Relaxed structures: amorphous SiO2/HfO2 with an oxide layer of 50% Ga and 50% Ge

Each slab has the added oxide between SiO2 below and HfO2 above. Learned potentials melted, quenched and relaxed it. DFT then relaxed only its middle, for up to 12 steps.

A slab (Ga4Ge4Hf24O110Si24), relaxed in r2SCAN:
166
Lattice="10.5 0 0 0 10.5 0 0 0 29" pbc="T T F"
O 3.889 1.062 5.439
O 4.682 3.587 5.355
O 5.248 6.187 5.432
O 7.399 4.626 5.467
O 4.439 8.883 5.529
O 2.062 2.992 5.791
Si 5.783 4.693 5.85
O 0.279 1.008 5.871
O 9.86 3.636 6.043
Si 3.622 2.554 6.078
O 8.658 9.953 6.128
O 9.553 6.292 6.201
Si 5.192 7.603 6.227
Si 4.602 10.347 6.236
O 6.201 0.14 6.404
Si 0.587 2.57 6.363
Si 8.778 4.847 6.367
O 6.732 8.081 6.504
O 0.325 8.695 6.638
Si 10.162 10.208 6.669
Si 7.301 9.563 6.906
Si 10.303 7.266 7.292
O 5.727 4.439 7.442
O 4.367 7.405 7.597
O 3.867 2.398 7.697
O 4.069 10.345 7.781
O 8.222 4.952 7.914
O 1.017 6.368 7.908
O 0.714 2.523 7.979
O 10.142 0.188 8.223
O 9.318 7.638 8.536
O 7.586 9.566 8.509
Si 6.739 4.906 8.6
Si 4.22 1.172 8.723
Si 10.347 1.604 8.99
O 6.043 6.26 9.085
Si 4.479 6.776 9.07
O 3.185 5.792 9.164
O 8.841 2.168 9.253
O 5.645 1.338 9.448
Si 1.627 6.194 9.409
Si 8.577 8.72 9.48
O 6.771 3.798 9.734
O 3.142 0.995 9.914
O 0.841 5.031 10.215
O 1.57 7.628 10.215
O 0.633 1.644 10.369
Si 8.005 2.994 10.365
O 9.451 9.757 10.412
O 7.786 7.872 10.622
O 4.533 7.236 10.697
Si 6.028 1.01 10.997
O 6.417 9.969 11.04
O 8.968 4.057 11.071
O 7.258 1.983 11.421
Si 3.244 0.589 11.487
Si 10.398 4.689 11.508
O 2.936 9.497 11.607
Si 1.832 8.303 11.677
Si 7.155 8.78 11.816
O 4.717 1.097 11.959
Si 0.71 1.885 11.961
O 6.261 5.37 11.974
Si 9.699 9.9 12.022
Si 5.263 6.668 12.072
O 0.455 8.924 12.332
O 2.172 1.371 12.403
O 0.567 3.44 12.354
O 10.182 6.016 12.352
O 10.044 0.904 12.533
O 2.178 7.149 12.732
O 6.118 7.922 12.671
O 8.314 9.455 12.721
O 4.415 6.159 13.361
Ga 6.807 4.73 13.538
O 8.498 4.792 14.071
Hf 0.063 6.73 14.16
Ge 2.999 6.619 14.309
O 1.779 5.325 14.412
O 9.25 8.02 14.651
O 6.303 3.767 15.028
O 1.665 7.916 14.986
O 3.732 9.863 15.046
O 3.423 3.229 15.142
O 6.376 0.682 15.52
Ga 1.786 3.901 15.595
O 6.405 8.38 15.634
O 0.677 0.003 15.66
O 0.265 2.896 15.678
Ge 2.075 9.476 15.661
Ge 5.38 9.767 15.739
Hf 9.07 3.943 15.759
O 10.247 5.634 15.884
O 3.764 6.618 15.896
Ge 4.878 3.468 15.996
Ga 8.2 8.597 15.965
O 8.636 2.164 16.807
Hf 10.386 1.026 17.245
Ga 7.114 1.09 17.183
O 4.952 2.156 17.223
O 8.425 10.12 17.232
O 1.911 4.479 17.41
O 4.937 4.654 17.355
O 8.963 7.621 17.356
O 2.404 9.579 17.388
O 5.119 9.96 17.528
O 1.806 1.732 17.624
O 8.701 4.702 17.598
Hf 3.344 6.039 17.748
O 1.55 7.043 17.751
Hf 10.225 6.176 17.942
Hf 3.522 0.814 18.047
O 6.926 2.196 18.751
O 10.293 2.337 18.931
O 0.092 10.094 18.925
O 3.739 7.575 18.957
O 6.96 7.609 18.992
Hf 8.62 8.804 19.017
Hf 1.664 3.317 19.076
Hf 8.534 3.417 19.096
Hf 5.235 3.509 19.083
Hf 1.646 8.616 19.068
Hf 5.427 8.721 19.177
O 3.523 2.293 19.414
O 0.035 4.814 19.519
O 3.457 4.827 19.52
O 10.325 7.612 19.474
O 6.886 4.611 19.622
O 3.402 10.077 19.615
O 6.998 10.081 19.607
O 1.703 3.663 21.197
O 5.201 3.663 21.197
O 8.697 3.665 21.2
O 1.712 8.913 21.194
O 5.213 8.913 21.198
O 8.708 8.915 21.194
O 1.705 0.942 21.387
O 5.206 0.941 21.394
O 8.705 0.945 21.391
O 1.706 6.192 21.391
O 5.208 6.192 21.393
O 8.707 6.192 21.392
Hf 3.456 5.079 21.678
Hf 6.955 5.077 21.681
Hf 10.455 5.079 21.68
Hf 3.455 10.328 21.677
Hf 6.956 10.328 21.68
Hf 10.455 10.33 21.673
Hf 1.702 2.414 22.78
Hf 5.202 2.416 22.783
Hf 8.702 2.415 22.784
Hf 1.709 7.666 22.779
Hf 5.21 7.666 22.784
Hf 8.709 7.666 22.781
O 10.458 8.961 23.146
O 3.45 1.271 23.203
O 6.954 1.268 23.208
O 10.455 1.267 23.204
O 3.451 3.713 23.155
O 6.946 3.71 23.158
O 10.448 3.71 23.154
O 3.458 6.522 23.203
O 6.96 6.518 23.209
O 10.459 6.52 23.207
O 3.46 8.964 23.155
O 6.961 8.962 23.156

A slab (Ga4Ge4Hf24O110Si24), relaxed in r2SCAN:
166
Lattice="10.5 0 0 0 10.5 0 0 0 29" pbc="T T F"
O 6.951 3.549 5.308
O 6.337 0.711 5.378
O 8.089 6.135 5.634
O 4.456 2.57 5.679
O 9.718 8.455 5.691
Si 6.037 2.273 5.82
O 1.895 8.942 5.842
O 7.079 8.586 5.86
O 0.237 0.528 5.985
Si 8.378 7.651 6.226
O 2.039 2.406 6.315
Si 7.242 4.876 6.28
Si 0.393 9.435 6.284
O 4.548 9.423 6.35
Si 6.135 9.835 6.299
O 3.613 6.975 6.37
O 5.799 5.492 6.674
Si 3.227 8.515 6.697
O 9.952 2.892 6.806
Si 0.662 1.818 6.891
Si 3.451 2.865 6.934
O 3.433 4.455 7.216
Si 4.321 5.8 7.24
O 6.229 2.314 7.417
O 8.01 4.345 7.625
O 8.595 7.397 7.813
O 6.647 10.227 7.797
O 0.296 9.447 7.897
Si 8.977 3.139 8.089
O 2.76 8.645 8.271
Si 6.831 1.205 8.418
O 3.767 2.085 8.352
O 0.946 1.65 8.502
O 8.358 1.677 8.52
O 4.397 6.359 8.737
Si 1.286 8.733 8.959
O 0.512 7.299 9.135
Si 9.363 7.3 9.207
O 9.825 3.413 9.448
O 5.881 1.293 9.736
Si 0.694 2.607 9.769
Si 4.336 1.799 9.867
O 1.767 3.814 9.92
O 8.987 5.897 9.894
O 8.806 8.509 10.124
Si 4.362 6.532 10.334
O 1.362 9.496 10.361
O 3.333 0.682 10.463
O 4.604 8.085 10.796
O 2.955 5.972 10.903
O 0.852 1.569 11.015
O 4.37 2.97 11.02
Si 1.892 0.312 11.119
Si 1.876 4.8 11.212
O 5.544 5.758 11.186
Si 9.389 5.628 11.439
O 0.486 5.474 11.61
Si 8.573 8.476 11.739
O 8.693 4.234 11.864
O 6.966 8.741 11.995
O 8.902 6.95 12.238
Si 5.385 8.537 12.157
O 9.558 9.567 12.347
O 2.322 3.81 12.424
Si 3.824 3.207 12.553
O 2.163 10.465 12.688
Si 5.51 5.723 12.819
O 4.716 9.837 12.823
Ge 7.72 3.853 13.23
O 6.745 2.428 13.269
O 4.567 4.482 13.28
O 5.118 7.289 13.279
O 3.853 1.832 13.431
Si 3.534 0.224 13.542
O 6.896 5.382 13.555
Ga 9.983 9.857 14.071
O 8.963 0.816 14.539
O 8.688 3.409 14.601
O 10.049 5.668 14.755
O 9.334 8.388 14.889
Hf 7.147 1.607 15.102
O 3.527 10.134 15.068
O 6.312 10.275 15.215
O 0.852 10.484 15.224
Ge 10.317 7.191 15.598
Ge 9.788 4.25 15.693
O 1.556 7.241 15.671
Hf 5.202 8.739 15.669
Ga 10.16 1.384 15.892
O 0.537 3.051 15.961
O 6.268 3.423 16.018
O 6.211 6.922 16.007
Ga 5.62 5.133 16.212
O 8.43 1.9 16.705
Hf 2.157 10.292 16.879
O 3.652 8.448 17.018
O 3.974 5.463 17.071
O 8.885 4.574 17.163
O 2.905 1.743 17.328
O 9.637 7.094 17.253
O 0.431 0.895 17.527
Hf 2.189 6.807 17.545
O 5.935 1.268 17.595
O 1.191 5.011 17.621
O 6.017 8.953 17.55
Ga 1.923 3.283 17.828
O 1.248 8.707 17.842
Hf 7.381 7.144 17.941
Hf 7.338 3.113 17.992
O 6.486 5.137 17.963
O 8.271 9.088 18.339
Ge 6.995 10.398 18.315
O 3.377 10.328 18.859
O 8.017 1.13 19.014
Hf 4.369 1.641 18.951
O 3.444 3.528 18.979
Hf 9.961 5.101 18.962
Hf 4.697 5.141 19.061
Hf 10.125 8.423 19.051
Hf 4.459 8.622 19.072
Hf 9.948 1.56 19.166
O 3.443 6.842 19.213
O 8.774 3.451 19.345
O 0.756 3.181 19.395
O 8.64 6.617 19.378
O 5.853 3.206 19.508
O 0.754 6.751 19.515
O 5.957 7.061 19.452
O 5.829 10.228 19.653
O 0.258 10.263 19.706
O 4.711 1.549 21.219
O 9.963 1.549 21.213
O 4.712 5.049 21.22
O 9.963 5.05 21.214
O 4.713 8.548 21.219
O 9.963 8.548 21.215
O 1.99 1.544 21.415
O 7.238 1.544 21.415
O 1.99 5.044 21.413
O 7.239 5.045 21.414
O 1.991 8.544 21.411
O 7.241 8.543 21.415
Hf 0.878 3.294 21.698
Hf 6.126 3.294 21.703
Hf 0.877 6.794 21.697
Hf 6.127 6.794 21.703
Hf 0.878 10.294 21.698
Hf 6.127 10.293 21.704
Hf 3.463 1.543 22.804
Hf 8.715 1.543 22.799
Hf 3.462 5.043 22.803
Hf 8.714 5.044 22.8
Hf 3.462 8.543 22.802
Hf 8.715 8.542 22.801
O 2.317 3.295 23.225
O 4.759 3.296 23.177
O 7.57 3.294 23.225
O 10.01 3.295 23.17
O 2.317 6.794 23.225
O 4.758 6.797 23.177
O 7.569 6.793 23.228
O 10.011 6.797 23.172
O 2.318 10.294 23.226
O 4.758 10.296 23.176
O 7.57 10.293 23.227
O 10.01 10.298 23.171

A slab (Ga4Ge4Hf24O110Si24), relaxed in r2SCAN:
166
Lattice="10.5 0 0 0 10.5 0 0 0 29" pbc="T T F"
O 7.549 8.555 5.229
O 9.002 6.321 5.41
O 10.416 8.448 5.366
O 5.518 10.246 5.573
O 6.22 2.295 5.761
Si 8.935 7.883 5.77
O 3.552 1.296 5.87
O 8.865 1.651 5.954
O 2.024 6.709 6.023
O 2.268 9.375 5.982
O 0.997 1.225 6.099
O 8.237 4.099 6.22
O 0.493 4.634 6.169
Si 5.123 1.172 6.251
Si 1.264 8.144 6.269
Si 6.49 9.203 6.308
Si 9.44 5.14 6.439
Si 2.34 0.419 6.505
Si 7.66 2.62 6.473
Si 10.136 1.412 6.924
Si 1.809 5.321 6.889
O 3.163 4.462 7.191
O 5.609 8.139 7.163
O 8.773 8.165 7.379
O 7.305 10.165 7.356
O 9.89 0.076 7.802
O 0.75 8.021 7.819
O 5.156 1.197 7.889
O 9.471 5.821 7.916
O 10.246 2.674 7.952
O 2.434 0.303 8.114
O 7.465 2.416 8.077
Si 8.641 9.618 8.081
O 1.423 5.681 8.442
O 5.323 3.706 8.589
Si 4.047 4.688 8.583
O 4.529 6.225 8.595
Si 0.167 6.698 8.615
Si 5.025 7.752 8.639
Si 6.013 2.256 8.786
O 3.753 8.69 9.056
Si 2.919 10.02 9.46
Si 10.396 2.512 9.593
O 6.252 7.821 9.674
O 8.37 9.468 9.651
O 1.376 2.946 9.863
O 3.378 4.486 10.018
O 10.244 7.18 10.065
O 1.492 9.525 10.081
O 6.137 1.76 10.275
O 3.573 0.448 10.593
O 9.209 3.07 10.571
Si 7.26 8.676 10.567
O 10.285 1.014 10.662
Si 2.316 3.746 10.938
Si 0.802 10.24 11.324
O 6.414 9.768 11.357
O 8.123 7.714 11.533
Si 9.741 7.724 11.506
Si 6.264 0.851 11.6
O 1.336 4.774 11.674
Si 9.194 1.905 11.761
O 2.987 2.635 11.848
O 10.194 9.244 11.905
O 7.755 1.323 12.13
Si 3.329 1.1 12.234
O 1.859 0.272 12.409
O 4.974 0.997 12.53
O 10.377 6.763 12.588
Si 1.204 5.874 12.855
O 2.53 6.816 12.923
O 10.085 2.047 13.053
O 3.8 4.583 13.376
Ge 3.788 6.17 14.048
O 3.224 1.543 14.1
O 0.738 5.104 14.203
O 6.017 2.8 14.312
O 5.406 6.797 14.311
Ga 4.22 3.134 14.383
Ga 9.969 1.944 14.865
O 8.522 6.454 15.032
O 9.171 3.681 15.162
Ge 9.857 5.357 15.249
O 8.383 1.204 15.529
O 2.858 6.495 15.509
Ga 2.582 0.725 15.649
Hf 7.266 3.091 15.673
O 2.785 9.408 15.66
Hf 6.713 6.948 15.81
O 0.786 1.357 15.94
O 4.048 3.916 16.042
O 6.986 8.918 16.221
O 6.703 4.944 16.463
Ge 3.119 7.91 16.47
Ga 8.294 10.156 16.555
O 0.091 5.503 16.785
O 4.818 7.794 16.901
O 9.861 9.371 16.991
O 3.035 1.699 17.189
O 6.887 2.501 17.504
Hf 3.395 3.662 17.784
O 2.099 7.435 17.892
Hf 1.052 1.508 18.135
O 1.356 3.512 18.114
O 7.02 7.012 18.102
O 7.344 0.003 18.218
O 1.783 10.109 18.22
Hf 5.865 8.866 18.301
Hf 0.356 8.561 18.442
Hf 6.572 4.6 18.486
Hf 10.445 4.907 18.634
O 4.818 0.233 18.667
Ge 5.975 1.56 18.692
O 8.55 4.368 18.668
O 4.06 5.451 18.702
O 5.029 3.091 18.892
O 9.857 6.8 18.903
O 9.772 1.315 18.985
O 4.165 8.476 19.434
Hf 3.013 6.777 19.713
O 9.307 8.96 19.742
Hf 8.1 7.129 19.842
Hf 3.018 10.239 19.833
Hf 8.515 0.235 19.973
O 2.01 1.493 19.965
O 1.433 5.51 20.034
O 6.82 8.729 20.139
O 6.901 1.591 20.172
O 6.79 5.541 20.206
O 1.663 8.671 20.209
O 5.05 0.012 21.783
O 10.3 0.01 21.774
O 5.045 3.515 21.785
O 10.297 3.518 21.775
O 5.046 7.012 21.784
O 10.297 7.011 21.774
O 2.327 0.007 21.974
O 7.575 0.009 21.976
O 2.325 3.507 21.977
O 7.572 3.511 21.98
O 2.325 7.006 21.979
O 7.574 7.01 21.98
Hf 1.215 1.756 22.259
Hf 6.462 1.759 22.268
Hf 1.211 5.257 22.262
Hf 6.46 5.261 22.27
Hf 1.214 8.756 22.259
Hf 6.463 8.76 22.268
Hf 3.797 0.006 23.366
Hf 9.051 0.008 23.36
Hf 3.795 3.506 23.369
Hf 9.049 3.51 23.362
Hf 3.797 7.006 23.369
Hf 9.051 7.008 23.363
O 5.093 1.76 23.74
O 10.345 1.762 23.729
O 5.09 5.261 23.743
O 10.343 5.262 23.736
O 5.092 8.759 23.74
O 10.345 8.758 23.731
O 2.65 1.755 23.79
O 7.905 1.759 23.79
O 2.649 5.254 23.792
O 7.903 5.259 23.793
O 2.65 8.758 23.79
O 7.904 8.761 23.791

A slab (Ga4Ge4Hf24O110Si24), relaxed in r2SCAN:
166
Lattice="10.5 0 0 0 10.5 0 0 0 29" pbc="T T F"
O 5.884 4.93 5.312
O 6.747 2.186 5.398
O 7.482 9.965 5.465
O 4.007 6.961 5.597
O 6.456 7.503 5.61
O 4.28 2.982 5.761
O 2.08 8.963 5.805
O 2.395 1.121 5.88
O 1.597 6.34 5.934
Si 5.82 3.424 5.968
O 1.711 3.65 5.964
Si 5.43 6.338 6.04
Si 7.099 0.85 6.265
Si 2.645 7.499 6.286
O 8.898 7.745 6.323
Si 7.484 8.54 6.276
Si 2.865 2.581 6.401
O 9.919 5.189 6.384
Si 1.023 4.974 6.575
Si 1.762 10.338 6.635
O 0.201 0.15 6.965
O 5.765 0.5 7.164
Si 9.241 6.435 7.213
O 8.332 1.097 7.285
O 6.34 3.605 7.509
O 5.428 6.012 7.655
O 7.07 8.876 7.824
O 7.943 5.783 7.904
O 2.886 7.628 7.891
O 3.097 2.569 8.001
Si 9.657 0.679 8.095
O 2.472 10.2 8.079
O 1.308 4.886 8.178
Si 6.574 5.019 8.292
O 10.321 6.966 8.334
Si 6.027 9.979 8.415
Si 3.154 8.936 8.813
O 10.076 2.051 8.889
O 4.735 9.194 8.943
O 9.286 10.019 9.177
Si 0.526 5.788 9.284
Si 3.141 2.64 9.62
O 6.538 0.245 9.734
O 10.108 4.597 9.911
O 6.543 4.945 9.877
O 2.382 1.263 10.129
O 4.675 2.686 10.217
Si 9.839 3.033 10.171
O 2.364 3.881 10.284
O 2.707 8.586 10.295
O 1.08 6.602 10.556
O 8.31 3.137 10.697
Si 9.317 9.719 10.78
Si 7.454 4.465 11.127
O 0.334 10.177 11.135
O 8.909 8.191 11.185
Si 6.61 0.181 11.341
Si 1.294 0.967 11.262
Si 2.252 7.435 11.332
O 0.211 2.292 11.383
O 8.222 0.114 11.62
O 8.32 5.667 11.745
Si 5.176 2.826 11.792
Ga 2.791 4.514 11.935
O 3.245 6.283 11.866
O 5.773 9.429 11.974
O 5.939 1.43 12.082
O 6.369 3.908 12.18
Si 8.466 7.155 12.39
O 1.879 8.422 12.593
O 1.943 1.073 12.716
O 3.939 3.298 12.666
O 7.031 7.401 13.142
O 1.458 4.225 13.229
Ge 5.808 8.568 13.49
O 9.556 7.237 13.565
Hf 0.688 2.25 13.682
O 4.306 7.839 13.98
O 9.246 2.909 14.132
Ge 2.617 8.239 14.154
O 10.439 0.54 14.389
O 5.857 2.259 14.726
Ge 7.528 2.713 14.704
Ga 1.686 5.111 14.788
O 1.561 6.996 14.771
O 6.216 9.434 14.989
O 7.943 1.007 15.306
O 2.369 9.443 15.404
O 10.402 5.169 15.471
Hf 10.044 7.185 15.466
Si 9.436 0.339 15.598
O 1.348 2.708 15.566
Ga 5.814 0.699 15.68
O 7.816 4.081 15.759
O 9.229 9.232 15.861
O 2.807 5.153 16.171
Hf 9.749 3.442 16.32
O 8.247 6.786 16.296
O 4 0.9 16.419
Hf 7.393 8.627 16.819
O 9.901 1.214 16.914
Ga 2.528 2.211 16.954
Ge 3.007 9.966 16.959
O 6.457 10.49 17.295
O 5.717 4.209 17.518
O 0.568 7.111 17.46
Hf 7.264 5.383 17.614
O 6.116 7.262 17.556
O 1.847 0.576 17.737
O 0.562 4.066 17.736
Hf 1.965 5.543 17.858
O 8.55 3.642 17.977
O 3.659 8.732 17.971
O 3.048 3.38 18.241
O 8.546 8.709 18.405
Hf 10.374 0.605 18.976
O 3.546 5.946 18.994
O 8.463 0.934 19.145
O 8.695 5.908 19.06
Hf 4.878 7.527 19.137
Hf 6.618 0.565 19.211
Hf 4.715 4.062 19.151
Hf 9.972 7.546 19.166
Hf 9.88 4.183 19.35
O 6.009 5.739 19.643
O 0.432 2.334 19.719
O 5.826 2.335 19.672
O 0.708 5.763 19.724
O 5.964 9.21 19.738
O 0.495 9.287 19.659
O 4.674 0.539 21.36
O 9.923 0.541 21.358
O 4.67 4.028 21.362
O 9.919 4.029 21.368
O 4.672 7.529 21.355
O 9.921 7.527 21.357
O 1.948 0.532 21.549
O 1.944 7.525 21.546
O 7.198 0.535 21.556
O 1.944 4.028 21.562
O 7.195 4.032 21.565
O 7.195 7.533 21.553
Hf 0.828 2.279 21.848
Hf 6.079 2.283 21.85
Hf 0.827 5.776 21.847
Hf 6.08 5.781 21.844
Hf 0.832 9.279 21.835
Hf 6.082 9.283 21.843
Hf 3.414 0.528 22.939
Hf 8.667 0.532 22.942
Hf 3.415 4.026 22.945
Hf 3.412 7.526 22.934
Hf 8.664 7.532 22.94
Hf 8.663 4.031 22.951
O 4.704 2.28 23.319
O 9.956 2.278 23.322
O 4.703 5.78 23.311
O 9.954 5.783 23.319
O 4.703 9.28 23.307
O 9.955 9.283 23.302
O 2.264 2.274 23.374
O 7.516 2.281 23.378
O 2.265 5.781 23.37
O 7.514 5.787 23.373
O 2.265 9.276 23.36
O 7.516 9.282 23.371

A slab (Ga4Ge4Hf24O110Si24), relaxed in r2SCAN:
166
Lattice="10.5 0 0 0 10.5 0 0 0 29" pbc="T T F"
O 0.84 8.941 5.266
O 9.098 7.178 5.508
O 3.725 9.862 5.529
O 5.346 7.885 5.585
O 6.382 10.398 5.719
O 1.665 0.791 5.832
O 8.989 4.465 5.77
O 8.192 1.866 5.925
O 2.261 3.598 5.997
O 4.191 5.452 5.961
O 6.791 5.821 5.985
Si 9.937 8.491 6.045
Si 2.143 9.735 5.97
O 8.937 9.77 6.134
Si 5.168 9.394 6.152
Si 8.383 5.905 6.255
Si 7.77 0.373 6.433
Si 5.375 6.476 6.383
Si 1.586 2.216 6.595
Si 9.028 3.075 6.622
O 0.037 2.566 6.801
Si 2.922 4.879 6.789
O 1.899 6.135 7.028
O 2.336 8.826 7.331
O 10.449 7.977 7.499
Si 1.474 7.513 7.807
O 5.347 9.317 7.781
O 8.534 5.994 7.88
O 7.542 0.557 8.029
O 2.355 1.893 7.981
O 5.153 6.781 7.98
O 8.458 3.424 8.12
O 3.437 4.273 8.219
Si 5.214 8.133 8.896
Si 2.932 2.97 9.034
Si 8.52 4.809 8.99
O 1.558 7.212 9.384
Si 7.341 10.212 9.458
O 6.598 8.724 9.629
O 9.914 4.813 9.765
O 1.754 3.622 9.914
O 4.047 8.044 9.944
O 7.321 5.097 10.023
O 8.828 9.909 10.024
O 3.872 2.133 10.058
O 6.601 0.78 10.448
Si 0.569 4.298 10.742
Si 1.183 7.207 10.957
O 10.358 8.098 11.194
O 3.692 10.205 11.313
Si 3.763 8.604 11.438
Si 9.594 9.504 11.378
Si 3.661 1.315 11.466
O 1.055 5.67 11.486
Si 7.153 4.918 11.632
O 0.096 0.261 11.653
O 0.02 3.069 11.65
O 2.341 7.944 11.83
Ge 6.571 1.709 11.924
O 7.126 3.326 11.865
O 2.236 1.715 12.113
O 5.743 5.575 12.12
Si 0.625 1.679 12.242
O 4.899 1.726 12.44
O 4.922 8.07 12.42
O 8.385 5.577 12.454
O 8.567 9.205 12.627
O 7.724 1.08 13.077
Si 5.319 6.693 13.225
Si 7.74 10.089 13.713
O 0.137 1.713 13.764
O 6.226 9.729 14.019
Ga 8.22 6.207 14.136
O 3.993 6.296 14.056
O 6.581 6.936 14.242
O 3.186 9.293 14.671
O 1.722 4.797 15.014
O 8.557 9.929 15.149
O 2.542 1.671 15.204
Ga 3.153 7.409 15.179
Ga 4.986 9.527 15.228
O 8.864 4.869 15.272
O 9.492 7.29 15.273
Ge 10.149 1.766 15.368
O 8.437 1.99 15.555
Ga 2.417 10.495 15.819
Ge 7.901 3.598 16.017
O 6.191 3.717 16.003
O 0.426 0.334 16.087
Hf 0.437 5.777 16.113
O 1.622 7.306 16.102
Hf 2.385 3.314 16.153
O 4.722 7.949 16.203
Ge 8.854 8.612 16.237
O 0.222 3.175 16.311
O 4.7 0.306 16.517
O 7.524 8.057 17.201
O 3.89 2.88 17.465
O 2.248 9.669 17.56
O 1.702 4.873 17.652
O 4.293 5.616 17.659
O 8.317 3.575 17.758
Hf 5.613 7.249 17.803
Hf 5.554 3.95 17.933
O 6.792 5.626 17.851
O 9.525 9.277 17.866
Si 5.285 0.45 18.013
O 1.616 2.055 17.995
O 9.84 5.618 18.047
Hf 0.541 0.243 18.142
O 6.221 1.788 18.198
Hf 0.102 3.619 18.442
O 5.973 9.483 18.358
O 9.681 1.576 18.651
O 4.106 0.505 19.17
Hf 2.931 5.638 19.217
Hf 7.82 9.089 19.153
Hf 8.22 5.403 19.26
O 4.229 7.513 19.283
Hf 7.95 2.22 19.399
Hf 3.091 2.342 19.362
Hf 2.899 9.006 19.393
O 4.161 4.005 19.669
O 6.772 3.904 19.799
O 7.175 7.314 19.76
O 1.735 7.381 19.769
O 1.539 0.131 19.886
O 7.388 0.341 19.929
O 1.616 3.844 19.883
O 9.342 3.82 19.971
O 2.857 2.098 21.494
O 8.105 2.109 21.486
O 2.859 5.604 21.492
O 8.109 5.595 21.485
O 2.855 9.1 21.493
O 8.103 9.097 21.485
O 0.331 2.103 21.68
O 5.579 2.102 21.68
O 0.334 5.603 21.685
O 5.582 5.601 21.678
O 0.329 9.102 21.68
O 5.578 9.102 21.681
Hf 1.448 0.352 21.976
Hf 6.695 0.352 21.968
Hf 1.451 3.852 21.976
Hf 6.702 3.852 21.971
Hf 1.45 7.353 21.978
Hf 6.697 7.352 21.968
Hf 4.117 2.1 23.076
Hf 9.364 2.101 23.069
Hf 4.119 5.6 23.074
Hf 9.363 5.599 23.072
Hf 4.113 9.1 23.077
Hf 9.362 9.1 23.069
O 2.822 0.35 23.448
O 8.072 0.353 23.434
O 2.828 3.853 23.446
O 8.075 3.854 23.447
O 8.073 7.349 23.438
O 2.825 7.353 23.449
O 0.012 0.351 23.498
O 5.265 0.351 23.5
O 0.016 3.85 23.5
O 5.269 3.851 23.498
O 0.014 7.353 23.501
O 5.267 7.35 23.497
